Relaxed structures from a DFT study of interstitial B at the (113) twin boundary in C54 TiSi2

They can include metastable forms and reference structures, such as a clean host or a free molecule. Learned potentials proposed many of the starting structures, and made any amorphous part.

A slab (1 B, 96 Si and 48 Ti atoms), relaxed in r2SCAN with the first 20 atoms held:
145
Lattice="9.5151 0 0 3.6002 7.5218 0 0 0 40.75" pbc="T T F"
Si 5.832 3.123 18.405
Si 10.589 3.123 18.405
Si 4.633 6.003 18.535
Si 9.391 6.003 18.535
Ti 3.577 1.875 18.972
Ti 8.335 1.875 18.972
Si 1.158 0.936 19.682
Si 5.915 0.936 19.682
Ti 2.395 4.929 19.682
Ti 7.152 4.929 19.682
Si 4.847 6.037 20.796
Si 9.605 6.037 20.796
Si 2.337 2.722 20.983
Si 7.095 2.722 20.983
Si 7.171 7.128 21.169
Si 11.928 7.128 21.169
Ti 4.743 3.61 21.492
Ti 9.501 3.61 21.492
Ti 1.103 0.764 22.145
Ti 5.861 0.764 22.145
Si 3.614 1.437 6.5
Si 8.37 1.437 6.5
Si 5.984 4.774 6.722
Si 10.742 4.773 6.723
Si 1.201 0.368 7.07
Si 5.959 0.368 7.07
Ti 3.624 3.852 7.303
Ti 8.381 3.853 7.303
Si 5.992 2.652 7.944
Si 10.75 2.651 7.944
Ti 7.213 6.765 7.853
Ti 11.971 6.765 7.853
Si 4.795 5.711 8.592
Si 9.553 5.711 8.592
Si 3.58 1.588 8.893
Si 8.338 1.588 8.893
Si 2.402 4.487 9.41
Si 7.159 4.487 9.41
Ti 1.21 0.486 9.661
Ti 5.967 0.486 9.661
Ti 4.809 3.352 10.213
Ti 9.566 3.352 10.213
Si 7.214 6.82 10.403
Si 11.971 6.82 10.403
Si 2.435 2.229 11.026
Si 7.193 2.229 11.026
Si 4.758 5.723 11.156
Si 9.516 5.723 11.156
Si 4.734 1.112 11.779
Si 9.491 1.112 11.779
Ti 2.404 4.583 11.959
Ti 7.162 4.582 11.959
Ti 5.985 7.487 12.543
Ti 10.743 7.487 12.543
Si 4.801 3.428 12.765
Si 9.558 3.428 12.765
Si 3.638 6.334 13.337
Si 8.396 6.334 13.337
Si 2.36 2.324 13.533
Si 7.117 2.324 13.533
Si 5.944 5.223 14.09
Si 10.701 5.223 14.09
Ti 4.766 1.169 14.315
Ti 9.523 1.169 14.315
Ti 3.587 4.081 14.92
Ti 8.344 4.081 14.92
Si 2.416 0.014 15.095
Si 7.174 0.014 15.095
Si 5.987 2.917 15.717
Si 10.745 2.917 15.717
Si 3.558 6.45 15.858
Si 8.316 6.45 15.858
Si 3.534 1.816 16.439
Si 8.291 1.816 16.439
Ti 5.986 5.264 16.627
Ti 10.744 5.264 16.627
Ti 1.186 0.714 17.243
Ti 5.944 0.714 17.243
Si 3.604 4.074 17.487
Si 8.361 4.074 17.487
Si 7.143 7.067 18.028
Si 11.9 7.067 18.028
Si 2.36 4.874 22.313
Si 7.115 4.873 22.314
Si 3.533 1.901 22.946
Si 8.288 1.904 22.949
Si 4.802 5.928 23.195
Si 9.554 5.929 23.192
Si 5.937 3.079 23.693
Si 10.695 3.076 23.686
Ti 7.15 7.057 23.849
Ti 11.908 7.059 23.848
Ti 3.538 4.168 24.487
Ti 8.295 4.166 24.487
Si 1.134 0.722 24.679
Si 5.896 0.721 24.682
Si 5.933 5.323 25.309
Si 10.697 5.322 25.289
Si 3.587 1.818 25.451
Si 8.348 1.814 25.46
Si 3.603 6.439 26.029
Si 8.361 6.43 26.024
Ti 5.947 2.954 26.246
Ti 10.7 2.958 26.229
Ti 2.356 0.064 26.818
Ti 7.114 0.067 26.829
Si 3.549 4.12 27.022
Si 8.286 4.117 27.028
Si 4.719 1.201 27.614
Si 9.462 1.219 27.635
Si 6.003 5.228 27.804
Si 10.722 5.229 27.756
Si 2.416 2.307 28.349
Si 7.165 2.314 28.416
Ti 3.596 6.385 28.58
Ti 8.353 6.367 28.567
Ti 9.519 3.469 29.147
Ti 4.766 3.478 29.16
Si 2.33 0.002 29.365
Si 10.732 7.49 29.392
Si 2.341 4.616 29.863
Si 7.121 4.628 30.002
Si 4.778 1.117 30.104
Si 9.558 1.103 30.203
Si 4.818 5.745 30.727
Si 9.539 5.672 30.705
Ti 2.404 2.252 30.886
Ti 7.165 2.279 30.994
Ti 7.172 6.908 31.527
Si 9.631 3.392 31.636
Ti 11.943 6.839 31.569
Si 4.77 3.362 31.722
Si 6.062 0.367 32.093
Si 2.591 4.415 32.221
Si 1.195 0.564 32.408
Si 6.984 4.568 32.615
Si 3.505 1.669 33.162
Ti 9.412 5.668 33.25
Ti 4.675 5.692 33.252
B 4.776 0.196 33.59
Si 8.405 2.921 33.603
Ti 5.939 2.389 33.683
Ti 10.915 2.931 33.797
Si 11.771 5.506 34.2
Si 6.894 6.521 34.154

A slab (96 Si and 48 Ti atoms), relaxed in r2SCAN with the first 20 atoms held:
144
Lattice="9.5151 0 0 3.6002 7.5218 0 0 0 40.75" pbc="T T F"
Si 5.832 3.123 18.405
Si 10.589 3.123 18.405
Si 4.633 6.003 18.535
Si 9.391 6.003 18.535
Ti 3.577 1.875 18.972
Ti 8.335 1.875 18.972
Si 1.158 0.936 19.682
Si 5.915 0.936 19.682
Ti 2.395 4.929 19.682
Ti 7.152 4.929 19.682
Si 4.847 6.037 20.796
Si 9.605 6.037 20.796
Si 2.337 2.722 20.983
Si 7.095 2.722 20.983
Si 7.171 7.128 21.169
Si 11.928 7.128 21.169
Ti 4.743 3.61 21.492
Ti 9.501 3.61 21.492
Ti 1.103 0.764 22.145
Ti 5.861 0.764 22.145
Si 3.609 1.438 6.502
Si 8.367 1.438 6.502
Si 5.987 4.774 6.723
Si 10.745 4.774 6.724
Si 1.202 0.368 7.071
Si 5.96 0.368 7.071
Ti 3.626 3.853 7.304
Ti 8.384 3.853 7.305
Si 5.995 2.652 7.944
Si 10.753 2.652 7.944
Ti 7.216 6.765 7.854
Ti 11.974 6.765 7.854
Si 4.798 5.711 8.593
Si 9.556 5.711 8.593
Si 3.583 1.588 8.895
Si 8.34 1.588 8.895
Si 2.404 4.487 9.411
Si 7.162 4.487 9.411
Ti 1.212 0.486 9.662
Ti 5.969 0.486 9.662
Ti 4.811 3.353 10.214
Ti 9.569 3.353 10.214
Si 7.216 6.82 10.404
Si 11.973 6.82 10.404
Si 2.437 2.229 11.027
Si 7.195 2.229 11.027
Si 4.76 5.723 11.157
Si 9.518 5.723 11.157
Si 4.736 1.112 11.78
Si 9.493 1.112 11.78
Ti 2.406 4.583 11.96
Ti 7.164 4.582 11.96
Ti 5.987 7.487 12.543
Ti 10.745 7.487 12.543
Si 4.802 3.428 12.766
Si 9.56 3.428 12.766
Si 3.64 6.334 13.338
Si 8.398 6.334 13.338
Si 2.361 2.324 13.533
Si 7.118 2.324 13.534
Si 5.945 5.223 14.09
Si 10.703 5.223 14.09
Ti 4.767 1.169 14.316
Ti 9.525 1.169 14.316
Ti 3.588 4.081 14.92
Ti 8.345 4.081 14.92
Si 2.417 0.014 15.095
Si 7.175 0.014 15.095
Si 5.989 2.917 15.717
Si 10.746 2.917 15.717
Si 3.559 6.45 15.858
Si 8.316 6.45 15.858
Si 3.535 1.816 16.439
Si 8.292 1.816 16.439
Ti 5.987 5.264 16.627
Ti 10.744 5.264 16.627
Ti 1.187 0.714 17.243
Ti 5.944 0.714 17.243
Si 3.604 4.074 17.487
Si 8.362 4.074 17.487
Si 7.143 7.067 18.028
Si 11.901 7.067 18.029
Si 2.359 4.874 22.313
Si 7.116 4.872 22.315
Si 3.532 1.901 22.946
Si 8.288 1.903 22.951
Si 4.801 5.928 23.194
Si 9.555 5.928 23.192
Si 5.937 3.077 23.692
Si 10.696 3.077 23.687
Ti 11.907 7.058 23.847
Ti 7.15 7.057 23.852
Ti 3.538 4.168 24.486
Ti 8.295 4.165 24.489
Si 1.133 0.724 24.678
Si 5.898 0.719 24.682
Si 5.932 5.322 25.309
Si 10.696 5.321 25.292
Si 3.589 1.818 25.453
Si 8.35 1.813 25.461
Si 3.604 6.438 26.024
Si 8.364 6.43 26.027
Ti 5.949 2.953 26.244
Ti 10.702 2.955 26.233
Ti 2.354 0.063 26.812
Ti 7.117 0.067 26.833
Si 3.551 4.119 27.017
Si 8.286 4.112 27.03
Si 4.717 1.202 27.611
Si 9.465 1.217 27.639
Si 6 5.227 27.802
Si 10.716 5.235 27.763
Si 2.421 2.306 28.357
Si 7.165 2.308 28.414
Ti 3.588 6.381 28.572
Ti 8.351 6.368 28.574
Ti 9.525 3.464 29.142
Ti 4.765 3.468 29.152
Si 2.321 0.003 29.35
Si 10.733 7.498 29.409
Si 2.352 4.604 29.844
Si 7.13 4.602 29.991
Si 4.817 1.105 30.116
Si 9.56 1.087 30.209
Si 4.805 5.732 30.722
Si 9.543 5.701 30.728
Ti 2.417 2.243 30.914
Ti 7.179 2.261 31.002
Ti 7.173 6.858 31.44
Si 9.646 3.396 31.626
Ti 11.893 6.882 31.623
Si 4.771 3.378 31.685
Si 2.562 4.459 32.203
Si 5.867 0.469 32.264
Si 1.247 0.499 32.387
Si 7.061 4.59 32.571
Si 3.685 1.379 33.139
Ti 4.702 5.632 33.266
Ti 9.456 5.603 33.252
Si 8.453 2.872 33.579
Ti 5.935 2.639 33.687
Ti 1.498 2.854 33.731
Si 6.961 6.572 34.037
Si 11.803 5.49 34.229

A slab (1 B, 96 Si and 48 Ti atoms), relaxed in r2SCAN with the first 20 atoms held:
145
Lattice="9.5151 0 0 3.6002 7.5218 0 0 0 40.75" pbc="T T F"
Si 5.832 3.123 18.405
Si 10.589 3.123 18.405
Si 4.633 6.003 18.535
Si 9.391 6.003 18.535
Ti 3.577 1.875 18.972
Ti 8.335 1.875 18.972
Si 1.158 0.936 19.682
Si 5.915 0.936 19.682
Ti 2.395 4.929 19.682
Ti 7.152 4.929 19.682
Si 4.847 6.037 20.796
Si 9.605 6.037 20.796
Si 2.337 2.722 20.983
Si 7.095 2.722 20.983
Si 7.171 7.128 21.169
Si 11.928 7.128 21.169
Ti 4.743 3.61 21.492
Ti 9.501 3.61 21.492
Ti 1.103 0.764 22.145
Ti 5.861 0.764 22.145
Si 3.616 1.438 6.502
Si 8.374 1.438 6.502
Si 5.994 4.774 6.723
Si 10.751 4.774 6.724
Si 1.209 0.367 7.071
Si 5.967 0.367 7.071
Ti 3.633 3.853 7.304
Ti 8.39 3.853 7.304
Si 6.001 2.651 7.944
Si 10.759 2.651 7.944
Ti 7.223 6.764 7.854
Ti 11.981 6.765 7.854
Si 4.805 5.711 8.593
Si 9.562 5.711 8.593
Si 3.588 1.588 8.895
Si 8.346 1.588 8.895
Si 2.41 4.486 9.411
Si 7.168 4.486 9.411
Ti 1.218 0.486 9.662
Ti 5.975 0.486 9.662
Ti 4.817 3.352 10.214
Ti 9.575 3.352 10.214
Si 7.221 6.819 10.404
Si 11.979 6.819 10.404
Si 2.443 2.229 11.027
Si 7.2 2.229 11.027
Si 4.765 5.722 11.157
Si 9.523 5.722 11.157
Si 4.741 1.111 11.78
Si 9.498 1.111 11.78
Ti 2.411 4.582 11.96
Ti 7.168 4.582 11.96
Ti 5.992 7.486 12.543
Ti 10.75 7.486 12.543
Si 4.806 3.428 12.766
Si 9.564 3.428 12.766
Si 3.645 6.334 13.338
Si 8.402 6.334 13.338
Si 2.364 2.324 13.534
Si 7.122 2.324 13.534
Si 5.949 5.223 14.09
Si 10.707 5.223 14.09
Ti 4.77 1.169 14.316
Ti 9.528 1.169 14.316
Ti 3.591 4.081 14.92
Ti 8.348 4.081 14.92
Si 2.42 0.013 15.095
Si 7.177 0.014 15.095
Si 5.991 2.918 15.717
Si 10.749 2.917 15.717
Si 3.561 6.45 15.858
Si 8.318 6.45 15.858
Si 3.537 1.815 16.439
Si 8.294 1.816 16.439
Ti 5.988 5.264 16.628
Ti 10.746 5.264 16.628
Ti 1.189 0.714 17.243
Ti 5.946 0.714 17.243
Si 3.605 4.074 17.487
Si 8.363 4.074 17.487
Si 7.144 7.067 18.029
Si 11.902 7.067 18.029
Si 2.358 4.874 22.314
Si 7.117 4.873 22.314
Si 3.531 1.902 22.947
Si 8.288 1.903 22.946
Si 4.798 5.928 23.194
Si 9.554 5.929 23.192
Si 5.936 3.079 23.691
Si 10.694 3.077 23.689
Ti 11.906 7.059 23.847
Ti 7.148 7.059 23.851
Ti 3.537 4.165 24.489
Ti 8.294 4.168 24.487
Si 1.136 0.722 24.681
Si 5.893 0.722 24.68
Si 5.934 5.323 25.305
Si 10.692 5.321 25.291
Si 3.59 1.815 25.459
Si 8.342 1.817 25.452
Si 3.604 6.433 26.02
Si 8.362 6.433 26.028
Ti 5.944 2.955 26.243
Ti 10.703 2.955 26.235
Ti 2.354 0.065 26.827
Ti 7.112 0.065 26.821
Si 3.545 4.114 27.027
Si 8.284 4.115 27.023
Si 4.71 1.211 27.625
Si 9.462 1.209 27.603
Si 5.982 5.229 27.792
Si 10.718 5.227 27.762
Si 2.415 2.307 28.392
Si 7.163 2.306 28.407
Ti 3.577 6.377 28.562
Ti 8.347 6.374 28.578
Ti 9.517 3.462 29.132
Ti 4.773 3.469 29.16
Si 5.926 7.521 29.381
Si 10.707 7.5 29.376
Si 2.338 4.59 29.876
Si 7.133 4.593 29.944
Si 4.83 1.105 30.148
Si 9.555 1.075 30.117
Si 4.792 5.741 30.69
Si 9.531 5.71 30.725
Ti 2.386 2.197 30.98
Ti 7.198 2.25 31.005
Ti 11.866 6.814 31.542
Ti 7.175 6.894 31.493
Si 9.654 3.445 31.608
Si 4.808 3.402 31.681
Si 2.619 4.423 32.243
Si 5.921 0.462 32.323
Si 7.133 4.559 32.432
Si 0.56 0.786 32.497
B 2.345 0.344 33.244
Si 3.87 1.597 33.182
Ti 4.709 5.862 33.201
Ti 9.461 5.558 33.26
Si 8.522 2.686 33.526
Ti 1.547 2.763 33.734
Ti 6.026 2.752 33.719
Si 7.045 6.25 34.148
Si 11.828 5.501 34.226

A slab (1 B, 96 Si and 48 Ti atoms), relaxed in r2SCAN with the first 20 atoms held:
145
Lattice="9.5151 0 0 3.6002 7.5218 0 0 0 40.75" pbc="T T F"
Si 5.832 3.123 18.405
Si 10.589 3.123 18.405
Si 4.633 6.003 18.535
Si 9.391 6.003 18.535
Ti 3.577 1.875 18.972
Ti 8.335 1.875 18.972
Si 1.158 0.936 19.682
Si 5.915 0.936 19.682
Ti 2.395 4.929 19.682
Ti 7.152 4.929 19.682
Si 4.847 6.037 20.796
Si 9.605 6.037 20.796
Si 2.337 2.722 20.983
Si 7.095 2.722 20.983
Si 7.171 7.128 21.169
Si 11.928 7.128 21.169
Ti 4.743 3.61 21.492
Ti 9.501 3.61 21.492
Ti 1.103 0.764 22.145
Ti 5.861 0.764 22.145
Si 3.619 1.437 6.501
Si 8.379 1.437 6.5
Si 5.987 4.774 6.722
Si 10.744 4.774 6.723
Si 1.206 0.368 7.07
Si 5.964 0.368 7.071
Ti 3.626 3.853 7.303
Ti 8.384 3.853 7.303
Si 5.995 2.652 7.944
Si 10.752 2.652 7.944
Ti 7.216 6.765 7.853
Ti 11.974 6.765 7.853
Si 4.798 5.711 8.592
Si 9.556 5.711 8.592
Si 3.583 1.589 8.893
Si 8.34 1.589 8.893
Si 2.405 4.487 9.41
Si 7.162 4.486 9.41
Ti 1.212 0.486 9.661
Ti 5.97 0.486 9.661
Ti 4.812 3.352 10.214
Ti 9.569 3.352 10.214
Si 7.216 6.82 10.403
Si 11.974 6.82 10.403
Si 2.438 2.229 11.026
Si 7.195 2.229 11.026
Si 4.761 5.723 11.156
Si 9.518 5.723 11.156
Si 4.736 1.112 11.779
Si 9.494 1.112 11.779
Ti 2.407 4.582 11.959
Ti 7.164 4.582 11.959
Ti 5.988 7.486 12.543
Ti 10.745 7.486 12.543
Si 4.803 3.428 12.765
Si 9.56 3.428 12.766
Si 3.641 6.334 13.337
Si 8.398 6.334 13.337
Si 2.361 2.324 13.533
Si 7.119 2.324 13.533
Si 5.946 5.223 14.09
Si 10.703 5.223 14.09
Ti 4.767 1.169 14.316
Ti 9.525 1.169 14.316
Ti 3.588 4.081 14.92
Ti 8.346 4.081 14.92
Si 2.418 0.014 15.095
Si 7.175 0.014 15.095
Si 5.989 2.917 15.717
Si 10.747 2.917 15.717
Si 3.559 6.45 15.858
Si 8.317 6.45 15.858
Si 3.535 1.815 16.439
Si 8.293 1.816 16.439
Ti 5.987 5.264 16.627
Ti 10.745 5.264 16.627
Ti 1.188 0.714 17.243
Ti 5.945 0.714 17.243
Si 3.604 4.074 17.487
Si 8.362 4.074 17.487
Si 7.144 7.067 18.028
Si 11.901 7.067 18.029
Si 2.357 4.874 22.313
Si 7.118 4.873 22.315
Si 3.533 1.9 22.945
Si 8.289 1.902 22.95
Si 4.8 5.931 23.194
Si 9.558 5.927 23.194
Si 5.937 3.077 23.69
Si 10.694 3.079 23.69
Ti 11.906 7.057 23.849
Ti 7.151 7.057 23.852
Ti 3.539 4.167 24.482
Ti 8.297 4.165 24.489
Si 1.137 0.723 24.677
Si 5.896 0.719 24.679
Si 5.935 5.323 25.304
Si 10.69 5.321 25.305
Si 3.589 1.818 25.454
Si 8.349 1.815 25.46
Si 3.607 6.436 26.02
Si 8.366 6.43 26.029
Ti 5.947 2.957 26.24
Ti 10.706 2.953 26.241
Ti 2.354 0.069 26.815
Ti 7.118 0.062 26.819
Si 3.534 4.122 27.01
Si 8.303 4.111 27.031
Si 4.714 1.2 27.611
Si 9.47 1.214 27.634
Si 6 5.235 27.787
Si 10.756 5.22 27.801
Si 2.42 2.316 28.394
Si 7.175 2.301 28.393
Ti 3.589 6.379 28.572
Ti 8.353 6.361 28.58
Ti 4.769 3.462 29.098
Ti 9.53 3.462 29.158
Si 2.348 0.005 29.349
Si 10.713 7.512 29.368
Si 2.37 4.625 29.965
Si 7.137 4.578 29.956
Si 4.825 1.105 30.139
Si 9.562 1.108 30.192
Si 4.802 5.744 30.706
Si 9.557 5.679 30.738
Ti 7.168 2.244 30.985
Ti 2.448 2.257 31.015
Ti 7.198 6.823 31.42
Si 4.869 3.45 31.517
Ti 11.897 6.893 31.498
Si 9.622 3.35 31.653
Si 1.228 0.399 32.316
Si 5.928 0.488 32.346
Si 7.044 4.563 32.51
Si 11.762 4.704 32.596
B 3.566 3.142 33.012
Si 3.689 1.102 33.229
Ti 4.708 5.521 33.252
Ti 9.382 5.589 33.266
Si 8.335 2.906 33.59
Ti 5.721 2.743 33.748
Ti 1.414 2.603 33.769
Si 6.962 6.421 34.126
Si 3.206 4.149 34.786

A slab (96 Si and 48 Ti atoms), relaxed in r2SCAN with the first 20 atoms held:
144
Lattice="9.5151 0 0 3.6002 7.5218 0 0 0 40.75" pbc="T T F"
Si 5.832 3.123 18.405
Si 10.589 3.123 18.405
Si 4.633 6.003 18.535
Si 9.391 6.003 18.535
Ti 3.577 1.875 18.972
Ti 8.335 1.875 18.972
Si 1.158 0.936 19.682
Si 5.915 0.936 19.682
Ti 2.395 4.929 19.682
Ti 7.152 4.929 19.682
Si 4.847 6.037 20.796
Si 9.605 6.037 20.796
Si 2.337 2.722 20.983
Si 7.095 2.722 20.983
Si 7.171 7.128 21.169
Si 11.928 7.128 21.169
Ti 4.743 3.61 21.492
Ti 9.501 3.61 21.492
Ti 1.103 0.764 22.145
Ti 5.861 0.764 22.145
Si 3.649 1.437 6.498
Si 8.412 1.435 6.497
Si 5.985 4.775 6.723
Si 10.742 4.776 6.72
Si 1.219 0.37 7.071
Si 5.976 0.368 7.071
Ti 3.624 3.853 7.303
Ti 8.382 3.852 7.301
Si 5.993 2.652 7.945
Si 10.749 2.654 7.944
Ti 7.215 6.766 7.852
Ti 11.973 6.765 7.853
Si 4.797 5.711 8.593
Si 9.555 5.71 8.591
Si 3.582 1.591 8.89
Si 8.338 1.591 8.889
Si 2.404 4.488 9.41
Si 7.162 4.488 9.409
Ti 1.213 0.487 9.661
Ti 5.971 0.487 9.66
Ti 4.811 3.353 10.214
Ti 9.569 3.353 10.214
Si 7.216 6.821 10.402
Si 11.974 6.821 10.403
Si 2.438 2.23 11.026
Si 7.196 2.23 11.026
Si 4.76 5.724 11.156
Si 9.518 5.724 11.156
Si 4.736 1.113 11.779
Si 9.494 1.113 11.779
Ti 2.407 4.583 11.959
Ti 7.164 4.583 11.958
Ti 5.988 7.487 12.542
Ti 10.746 7.487 12.543
Si 4.803 3.429 12.765
Si 9.56 3.429 12.765
Si 3.641 6.334 13.337
Si 8.399 6.334 13.337
Si 2.361 2.324 13.533
Si 7.119 2.324 13.533
Si 5.946 5.223 14.09
Si 10.703 5.223 14.09
Ti 4.768 1.169 14.315
Ti 9.525 1.169 14.315
Ti 3.588 4.082 14.92
Ti 8.346 4.082 14.92
Si 2.418 0.014 15.094
Si 7.176 0.014 15.095
Si 5.989 2.917 15.717
Si 10.747 2.917 15.717
Si 3.559 6.45 15.858
Si 8.317 6.45 15.858
Si 3.535 1.815 16.439
Si 8.293 1.816 16.439
Ti 5.987 5.265 16.627
Ti 10.745 5.264 16.627
Ti 1.188 0.714 17.243
Ti 5.945 0.714 17.243
Si 3.605 4.074 17.487
Si 8.362 4.074 17.487
Si 7.144 7.067 18.028
Si 11.901 7.067 18.029
Si 2.359 4.874 22.314
Si 7.118 4.873 22.315
Si 3.532 1.901 22.946
Si 8.289 1.901 22.95
Si 4.801 5.929 23.193
Si 9.56 5.927 23.195
Si 5.937 3.077 23.689
Si 10.696 3.079 23.689
Ti 7.151 7.058 23.851
Ti 11.906 7.057 23.851
Ti 3.539 4.168 24.486
Ti 8.297 4.166 24.49
Si 1.133 0.722 24.677
Si 5.899 0.719 24.68
Si 5.934 5.324 25.305
Si 10.692 5.324 25.313
Si 3.588 1.821 25.454
Si 8.349 1.814 25.46
Si 3.607 6.434 26.027
Si 8.367 6.433 26.028
Ti 5.949 2.957 26.236
Ti 10.704 2.953 26.236
Ti 2.356 0.064 26.807
Ti 7.12 0.062 26.823
Si 3.544 4.117 27.021
Si 8.3 4.111 27.03
Si 4.717 1.206 27.608
Si 9.471 1.205 27.633
Si 5.996 5.229 27.791
Si 10.76 5.226 27.808
Si 2.418 2.312 28.369
Si 7.166 2.309 28.395
Ti 3.586 6.365 28.585
Ti 8.351 6.374 28.58
Ti 4.769 3.469 29.14
Ti 9.528 3.462 29.149
Si 5.923 7.519 29.34
Si 10.719 7.515 29.384
Si 2.384 4.62 30
Si 7.129 4.593 29.959
Si 4.833 1.121 30.119
Si 9.539 1.097 30.182
Si 4.808 5.708 30.728
Si 9.558 5.702 30.73
Ti 2.405 2.234 30.922
Ti 7.188 2.272 30.974
Ti 7.195 6.876 31.409
Ti 11.904 6.875 31.532
Si 9.657 3.381 31.621
Si 4.731 3.389 31.651
Si 1.225 0.404 32.269
Si 5.935 0.492 32.303
Si 7.046 4.643 32.514
Si 2.344 4.625 32.635
Si 3.728 1.485 33.038
Ti 9.418 5.623 33.244
Ti 4.778 5.587 33.285
Si 8.395 3.088 33.602
Ti 1.333 2.575 33.728
Ti 5.897 2.721 33.707
Si 7.015 6.699 34.009
Si 3.531 3.561 34.466

A slab (1 B, 96 Si and 48 Ti atoms), relaxed in r2SCAN with the first 20 atoms held:
145
Lattice="9.5151 0 0 3.6002 7.5218 0 0 0 40.75" pbc="T T F"
Si 5.832 3.123 18.405
Si 10.589 3.123 18.405
Si 4.633 6.003 18.535
Si 9.391 6.003 18.535
Ti 3.577 1.875 18.972
Ti 8.335 1.875 18.972
Si 1.158 0.936 19.682
Si 5.915 0.936 19.682
Ti 2.395 4.929 19.682
Ti 7.152 4.929 19.682
Si 4.847 6.037 20.796
Si 9.605 6.037 20.796
Si 2.337 2.722 20.983
Si 7.095 2.722 20.983
Si 7.171 7.128 21.169
Si 11.928 7.128 21.169
Ti 4.743 3.61 21.492
Ti 9.501 3.61 21.492
Ti 1.103 0.764 22.145
Ti 5.861 0.764 22.145
Si 10.678 4.785 6.511
Si 5.786 4.987 6.505
Si 4.495 1.411 6.668
Si 7.317 1.47 6.799
Si 9.473 6.866 6.773
Si 4.773 7.345 6.898
Ti 8.274 3.955 7.234
Ti 3.539 3.761 7.276
B 2.466 1.358 7.411
Ti 11.927 6.727 7.808
Ti 7.169 6.764 7.892
Si 10.703 2.815 8.031
Si 5.898 2.948 8.028
Si 4.763 5.581 8.658
Si 9.581 5.535 8.751
Si 8.468 1.57 8.851
Si 3.611 1.548 9.082
Ti 5.97 0.493 9.445
Si 2.374 4.464 9.431
Si 7.131 4.519 9.443
Ti 1.239 0.471 9.57
Ti 9.553 3.371 10.235
Ti 4.788 3.398 10.255
Si 7.22 6.809 10.434
Si 11.965 6.83 10.371
Si 7.191 2.206 10.964
Si 2.383 2.236 11.07
Si 9.517 5.73 11.215
Si 4.758 5.753 11.198
Si 4.782 1.097 11.738
Si 9.499 1.104 11.753
Ti 2.407 4.599 11.977
Ti 7.166 4.578 11.972
Ti 10.766 7.486 12.54
Ti 6.003 7.494 12.56
Si 4.812 3.423 12.784
Si 9.575 3.418 12.781
Si 3.64 6.342 13.354
Si 8.389 6.335 13.355
Si 7.113 2.322 13.516
Si 2.362 2.323 13.554
Si 5.94 5.227 14.097
Si 10.701 5.225 14.101
Ti 4.766 1.167 14.297
Ti 9.523 1.173 14.306
Ti 3.587 4.085 14.922
Ti 8.343 4.079 14.915
Si 2.416 0.013 15.101
Si 7.173 0.015 15.091
Si 5.992 2.911 15.716
Si 10.743 2.916 15.732
Si 8.321 6.448 15.866
Si 3.561 6.453 15.865
Si 3.54 1.816 16.435
Si 8.295 1.814 16.437
Ti 5.988 5.263 16.632
Ti 10.746 5.267 16.631
Ti 1.189 0.715 17.245
Ti 5.948 0.713 17.243
Si 3.606 4.074 17.488
Si 8.362 4.074 17.486
Si 7.142 7.068 18.028
Si 11.9 7.069 18.032
Si 2.359 4.873 22.314
Si 7.116 4.873 22.313
Si 3.531 1.902 22.946
Si 8.288 1.902 22.947
Si 4.797 5.928 23.192
Si 9.555 5.928 23.192
Si 5.938 3.076 23.69
Si 10.696 3.076 23.69
Ti 7.149 7.059 23.85
Ti 11.907 7.059 23.85
Ti 3.537 4.167 24.487
Ti 8.294 4.167 24.487
Si 1.135 0.721 24.682
Si 5.893 0.722 24.682
Si 5.936 5.321 25.294
Si 10.693 5.321 25.294
Si 3.59 1.813 25.456
Si 8.347 1.813 25.456
Si 3.602 6.433 26.025
Si 8.36 6.433 26.025
Ti 5.945 2.954 26.239
Ti 10.702 2.954 26.239
Ti 2.354 0.063 26.827
Ti 7.111 0.063 26.827
Si 3.537 4.112 27.023
Si 8.295 4.112 27.023
Si 4.709 1.21 27.62
Si 9.466 1.21 27.62
Si 5.956 5.232 27.771
Si 10.714 5.232 27.771
Si 2.409 2.305 28.387
Si 7.166 2.305 28.387
Ti 3.584 6.38 28.567
Ti 8.342 6.38 28.567
Ti 4.761 3.462 29.155
Ti 9.519 3.462 29.155
Si 5.946 7.504 29.391
Si 10.704 7.504 29.391
Si 2.344 4.603 29.873
Si 7.101 4.603 29.873
Si 4.793 1.08 30.144
Si 9.55 1.08 30.144
Si 4.757 5.741 30.722
Si 9.514 5.741 30.722
Ti 2.425 2.242 30.959
Ti 7.183 2.242 30.959
Ti 7.084 6.907 31.614
Ti 11.842 6.907 31.614
Si 4.835 3.433 31.695
Si 9.593 3.433 31.695
Si 2.54 4.459 32.239
Si 7.297 4.459 32.239
Si 1.028 0.501 32.331
Si 5.786 0.501 32.331
Si 3.874 1.882 33.248
Si 8.631 1.882 33.247
Ti 4.719 5.643 33.244
Ti 9.477 5.643 33.244
Ti 1.469 2.779 33.714
Ti 6.227 2.779 33.714
Si 7.047 5.503 34.253
Si 11.804 5.503 34.253
